Relaxed structures from a DFT study of Ru(CO)4 adsorbed on Ru(0001) precovered with 9.8 H per nm²

They can include metastable forms and reference structures, such as a clean host or a free molecule. Learned potentials proposed many of the starting structures, and made any amorphous part.

A slab (C4H10O4Ru65), relaxed in rev-vdW-DF2 with the first 32 atoms held:
83
Lattice="10.8425 0 0 -5.4212 9.3898 0 0 0 25" pbc="T T F"
Ru 0 1.565 6
Ru 2.711 1.565 6
Ru 5.421 1.565 6
Ru 8.132 1.565 6
Ru -1.355 3.912 6
Ru 1.355 3.912 6
Ru 4.066 3.912 6
Ru 6.777 3.912 6
Ru -2.711 6.26 6
Ru 0 6.26 6
Ru 2.711 6.26 6
Ru 5.421 6.26 6
Ru -4.066 8.607 6
Ru -1.355 8.607 6
Ru 1.355 8.607 6
Ru 4.066 8.607 6
Ru 1.355 0.783 8.138
Ru 4.066 0.783 8.138
Ru 6.777 0.783 8.138
Ru 9.487 0.783 8.138
Ru 0 3.13 8.138
Ru 2.711 3.13 8.138
Ru 5.421 3.13 8.138
Ru 8.132 3.13 8.138
Ru -1.355 5.477 8.138
Ru 1.355 5.477 8.138
Ru 4.066 5.477 8.138
Ru 6.777 5.477 8.138
Ru -2.711 7.825 8.138
Ru 0 7.825 8.138
Ru 2.711 7.825 8.138
Ru 5.421 7.825 8.138
Ru 0.011 1.56 10.239
Ru 8.127 1.57 10.228
Ru -2.705 6.257 10.248
Ru 5.427 6.256 10.248
Ru 4.062 8.59 10.226
Ru 2.705 1.556 10.281
Ru 5.424 1.558 10.255
Ru -1.353 3.912 10.264
Ru 1.353 3.908 10.273
Ru 4.071 3.91 10.28
Ru 6.789 3.92 10.289
Ru 0.005 6.258 10.255
Ru 2.713 6.266 10.268
Ru -4.064 8.601 10.262
Ru -1.359 8.594 10.274
Ru 1.371 8.603 10.281
Ru 6.766 0.784 12.314
Ru 9.481 0.811 12.303
Ru 0.02 3.135 12.336
Ru 5.429 3.124 12.345
Ru 4.068 5.467 12.347
Ru 6.779 5.466 12.344
Ru -2.703 7.823 12.346
Ru 1.333 0.769 12.383
Ru 4.088 0.791 12.382
Ru 2.714 3.128 12.387
Ru 8.121 3.096 12.366
Ru -1.36 5.471 12.38
Ru 1.38 5.483 12.381
Ru 0.022 7.826 12.385
Ru 2.736 7.827 12.368
Ru 5.451 7.782 12.42
H 1.338 2.33 13.423
H 4.077 2.329 13.429
H -2.698 4.739 13.398
H -0.033 4.677 13.414
H 2.72 4.715 13.437
H 5.443 4.672 13.403
H -1.354 7.025 13.415
H 1.38 7.053 13.423
H -2.727 9.383 13.405
H 0.023 9.388 13.432
C 8.881 1.327 14.205
C 5.778 7.413 14.445
O 8.328 2.321 14.618
Ru 4.359 8.955 14.581
O 6.429 6.739 15.158
C 3.091 8.055 15.645
C 10.681 0.218 16.12
O 2.3 7.515 16.289
O 0.394 0.624 17.043

A slab (C4H10O4Ru65), relaxed in rev-vdW-DF2 with the first 32 atoms held:
83
Lattice="10.8425 0 0 -5.4212 9.3898 0 0 0 25" pbc="T T F"
Ru 0 1.565 6
Ru 2.711 1.565 6
Ru 5.421 1.565 6
Ru 8.132 1.565 6
Ru -1.355 3.912 6
Ru 1.355 3.912 6
Ru 4.066 3.912 6
Ru 6.777 3.912 6
Ru -2.711 6.26 6
Ru 0 6.26 6
Ru 2.711 6.26 6
Ru 5.421 6.26 6
Ru -4.066 8.607 6
Ru -1.355 8.607 6
Ru 1.355 8.607 6
Ru 4.066 8.607 6
Ru 1.355 0.783 8.138
Ru 4.066 0.783 8.138
Ru 6.777 0.783 8.138
Ru 9.487 0.783 8.138
Ru 0 3.13 8.138
Ru 2.711 3.13 8.138
Ru 5.421 3.13 8.138
Ru 8.132 3.13 8.138
Ru -1.355 5.477 8.138
Ru 1.355 5.477 8.138
Ru 4.066 5.477 8.138
Ru 6.777 5.477 8.138
Ru -2.711 7.825 8.138
Ru 0 7.825 8.138
Ru 2.711 7.825 8.138
Ru 5.421 7.825 8.138
Ru 1.36 3.911 10.246
Ru 5.437 6.244 10.225
Ru -4.053 8.611 10.232
Ru 4.065 8.603 10.239
Ru 0.009 1.563 10.266
Ru 2.708 1.573 10.29
Ru 5.425 1.561 10.275
Ru 8.142 1.564 10.274
Ru -1.353 3.911 10.253
Ru 4.071 3.912 10.253
Ru 6.784 3.918 10.265
Ru 0.012 6.25 10.275
Ru -2.713 6.254 10.278
Ru 2.723 6.253 10.262
Ru -1.35 8.6 10.254
Ru 1.368 8.601 10.279
Ru 4.069 0.774 12.344
Ru 9.48 0.783 12.334
Ru 2.718 3.119 12.345
Ru 5.423 3.126 12.345
Ru 1.36 5.477 12.343
Ru -2.696 7.828 12.317
Ru 5.429 7.854 12.308
Ru 1.373 0.751 12.367
Ru 6.782 0.783 12.387
Ru 0.017 3.123 12.378
Ru 8.115 3.131 12.38
Ru 4.044 5.438 12.433
Ru -1.364 5.481 12.385
Ru 6.766 5.473 12.365
Ru -0.018 7.832 12.384
Ru 2.738 7.818 12.368
H -1.319 2.335 13.409
H 4.043 2.328 13.407
H 1.349 2.398 13.402
H 6.779 2.365 13.437
H 0.004 4.68 13.413
H 8.124 4.702 13.419
H -1.366 7.041 13.435
H 1.371 7.039 13.399
H 0 9.371 13.431
H 2.735 9.377 13.419
C -4.778 8.348 14.2
C 3.695 5.103 14.443
Ru 5.221 6.568 14.586
O -4.248 9.356 14.615
O 3.014 4.488 15.18
C 6.482 5.636 15.63
C 4.368 7.209 16.156
O 7.272 5.082 16.264
O 3.845 7.607 17.101

A slab (C4H10O4Ru65), relaxed in rev-vdW-DF2 with the first 32 atoms held:
83
Lattice="10.8425 0 0 -5.4212 9.3898 0 0 0 25" pbc="T T F"
Ru 0 1.565 6
Ru 2.711 1.565 6
Ru 5.421 1.565 6
Ru 8.132 1.565 6
Ru -1.355 3.912 6
Ru 1.355 3.912 6
Ru 4.066 3.912 6
Ru 6.777 3.912 6
Ru -2.711 6.26 6
Ru 0 6.26 6
Ru 2.711 6.26 6
Ru 5.421 6.26 6
Ru -4.066 8.607 6
Ru -1.355 8.607 6
Ru 1.355 8.607 6
Ru 4.066 8.607 6
Ru 1.355 0.783 8.138
Ru 4.066 0.783 8.138
Ru 6.777 0.783 8.138
Ru 9.487 0.783 8.138
Ru 0 3.13 8.138
Ru 2.711 3.13 8.138
Ru 5.421 3.13 8.138
Ru 8.132 3.13 8.138
Ru -1.355 5.477 8.138
Ru 1.355 5.477 8.138
Ru 4.066 5.477 8.138
Ru 6.777 5.477 8.138
Ru -2.711 7.825 8.138
Ru 0 7.825 8.138
Ru 2.711 7.825 8.138
Ru 5.421 7.825 8.138
Ru 0.003 1.562 10.241
Ru 1.36 3.911 10.241
Ru 4.071 3.899 10.248
Ru 5.438 6.25 10.232
Ru -4.052 8.61 10.248
Ru 2.706 1.568 10.296
Ru 5.433 1.567 10.26
Ru 8.142 1.56 10.274
Ru -1.348 3.908 10.268
Ru 6.785 3.923 10.272
Ru -2.716 6.247 10.272
Ru 0.009 6.253 10.274
Ru 2.72 6.259 10.251
Ru -1.351 8.597 10.26
Ru 1.366 8.601 10.28
Ru 4.071 8.6 10.251
Ru 1.353 0.796 12.333
Ru 9.496 0.793 12.332
Ru 0.031 3.112 12.345
Ru 2.698 3.125 12.333
Ru 5.431 3.123 12.342
Ru 1.35 5.465 12.333
Ru -2.7 7.82 12.342
Ru 4.057 0.788 12.378
Ru 6.777 0.782 12.384
Ru 8.114 3.142 12.387
Ru 4.035 5.43 12.365
Ru -1.375 5.488 12.387
Ru 6.752 5.492 12.376
Ru 0.001 7.825 12.384
Ru 2.749 7.803 12.39
Ru 5.447 7.876 12.365
H 2.76 0.012 13.396
H -1.315 2.338 13.401
H 4.08 2.299 13.396
H 6.784 2.366 13.439
H 0.028 4.665 13.401
H 8.116 4.704 13.434
H -1.368 7.027 13.439
H 1.376 7.032 13.402
H 0.014 9.382 13.427
H 2.73 9.377 13.402
C 3.654 4.952 14.376
C 5.671 8.446 14.375
Ru 4.902 6.561 14.585
O 0.601 0.012 14.982
O 3.002 4.17 14.984
C 6.228 5.796 15.683
C 3.9 7.14 16.092
O 7.045 5.326 16.349
O 3.278 7.5 16.991

A slab (C4H10O4Ru65), relaxed in rev-vdW-DF2 with the first 32 atoms held:
83
Lattice="10.8425 0 0 -5.4212 9.3898 0 0 0 25" pbc="T T F"
Ru 0 1.565 6
Ru 2.711 1.565 6
Ru 5.421 1.565 6
Ru 8.132 1.565 6
Ru -1.355 3.912 6
Ru 1.355 3.912 6
Ru 4.066 3.912 6
Ru 6.777 3.912 6
Ru -2.711 6.26 6
Ru 0 6.26 6
Ru 2.711 6.26 6
Ru 5.421 6.26 6
Ru -4.066 8.607 6
Ru -1.355 8.607 6
Ru 1.355 8.607 6
Ru 4.066 8.607 6
Ru 1.355 0.783 8.138
Ru 4.066 0.783 8.138
Ru 6.777 0.783 8.138
Ru 9.487 0.783 8.138
Ru 0 3.13 8.138
Ru 2.711 3.13 8.138
Ru 5.421 3.13 8.138
Ru 8.132 3.13 8.138
Ru -1.355 5.477 8.138
Ru 1.355 5.477 8.138
Ru 4.066 5.477 8.138
Ru 6.777 5.477 8.138
Ru -2.711 7.825 8.138
Ru 0 7.825 8.138
Ru 2.711 7.825 8.138
Ru 5.421 7.825 8.138
Ru 0.007 1.56 10.239
Ru -1.353 3.912 10.245
Ru 5.438 6.251 10.231
Ru 2.708 1.566 10.296
Ru 5.428 1.568 10.265
Ru 8.144 1.562 10.269
Ru 1.357 3.909 10.255
Ru 4.071 3.909 10.252
Ru 6.784 3.916 10.265
Ru -2.711 6.253 10.258
Ru 0.01 6.252 10.273
Ru 2.723 6.258 10.253
Ru -4.059 8.602 10.251
Ru -1.353 8.598 10.264
Ru 1.368 8.6 10.282
Ru 4.077 8.601 10.259
Ru 1.353 0.785 12.345
Ru 9.491 0.806 12.317
Ru -0.002 3.111 12.342
Ru 8.136 3.126 12.349
Ru 1.357 5.479 12.34
Ru 4.072 0.78 12.381
Ru 6.799 0.792 12.384
Ru 2.714 3.127 12.351
Ru 5.428 3.133 12.352
Ru 4.036 5.442 12.394
Ru -1.362 5.471 12.376
Ru 6.767 5.479 12.362
Ru -2.705 7.823 12.35
Ru 0 7.821 12.386
Ru 2.727 7.817 12.36
Ru 5.436 7.864 12.401
H 8.15 0.013 13.409
H 1.302 2.349 13.413
H 4.086 2.325 13.408
H 6.806 2.358 13.426
H -2.693 4.687 13.395
H -0.01 4.664 13.399
H -1.367 7.018 13.425
H 1.368 7.036 13.413
H -2.699 9.388 13.405
H 0.017 9.383 13.42
C 3.698 5.048 14.389
C 5.552 8.36 14.393
Ru 5.309 6.312 14.602
O 2.955 4.439 15.081
O -5.183 9.302 15.101
C 6.742 5.487 15.514
O 7.598 4.992 16.111
C 4.599 6.717 16.325
O 4.178 6.955 17.367

A slab (C4H10O4Ru65), relaxed in rev-vdW-DF2 with the first 32 atoms held:
83
Lattice="10.8425 0 0 -5.4212 9.3898 0 0 0 25" pbc="T T F"
Ru 0 1.565 6
Ru 2.711 1.565 6
Ru 5.421 1.565 6
Ru 8.132 1.565 6
Ru -1.355 3.912 6
Ru 1.355 3.912 6
Ru 4.066 3.912 6
Ru 6.777 3.912 6
Ru -2.711 6.26 6
Ru 0 6.26 6
Ru 2.711 6.26 6
Ru 5.421 6.26 6
Ru -4.066 8.607 6
Ru -1.355 8.607 6
Ru 1.355 8.607 6
Ru 4.066 8.607 6
Ru 1.355 0.783 8.138
Ru 4.066 0.783 8.138
Ru 6.777 0.783 8.138
Ru 9.487 0.783 8.138
Ru 0 3.13 8.138
Ru 2.711 3.13 8.138
Ru 5.421 3.13 8.138
Ru 8.132 3.13 8.138
Ru -1.355 5.477 8.138
Ru 1.355 5.477 8.138
Ru 4.066 5.477 8.138
Ru 6.777 5.477 8.138
Ru -2.711 7.825 8.138
Ru 0 7.825 8.138
Ru 2.711 7.825 8.138
Ru 5.421 7.825 8.138
Ru 0.008 1.542 10.23
Ru -1.347 3.903 10.232
Ru -2.715 6.26 10.241
Ru 0.015 6.257 10.243
Ru 2.712 1.564 10.261
Ru 5.425 1.566 10.256
Ru 8.136 1.573 10.27
Ru 1.356 3.908 10.27
Ru 4.067 3.908 10.265
Ru 6.788 3.903 10.274
Ru 2.704 6.249 10.272
Ru 5.427 6.258 10.27
Ru -4.053 8.602 10.262
Ru -1.344 8.614 10.267
Ru 1.357 8.611 10.274
Ru 4.065 8.6 10.271
Ru 1.331 0.761 12.346
Ru 9.511 0.764 12.322
Ru -0.003 3.087 12.325
Ru -1.394 5.465 12.306
Ru 6.79 5.48 12.348
Ru -2.73 7.828 12.33
Ru 2.745 7.84 12.345
Ru 4.071 0.78 12.38
Ru 6.798 0.794 12.382
Ru 2.721 3.133 12.385
Ru 5.446 3.143 12.381
Ru 8.19 3.164 12.394
Ru 1.342 5.445 12.433
Ru 4.047 5.489 12.387
Ru 0.014 7.838 12.361
Ru 5.428 7.848 12.359
H 5.421 0.106 13.405
H 1.317 2.336 13.39
H 4.059 2.344 13.415
H 6.831 2.378 13.417
H 5.444 4.694 13.412
H 4.06 7.049 13.429
H -4.032 7.05 13.418
H -2.703 9.373 13.407
H 2.673 9.382 13.42
H 2.742 4.705 13.461
C -0.075 6.091 13.85
O 0.018 7.186 14.451
Ru -0.895 4.199 14.599
C -1.256 2.37 15.047
O 9.438 1.313 15.496
C -2.344 4.976 15.554
C 0.373 4.382 16.014
O 7.597 5.414 16.122
O 1.136 4.502 16.866
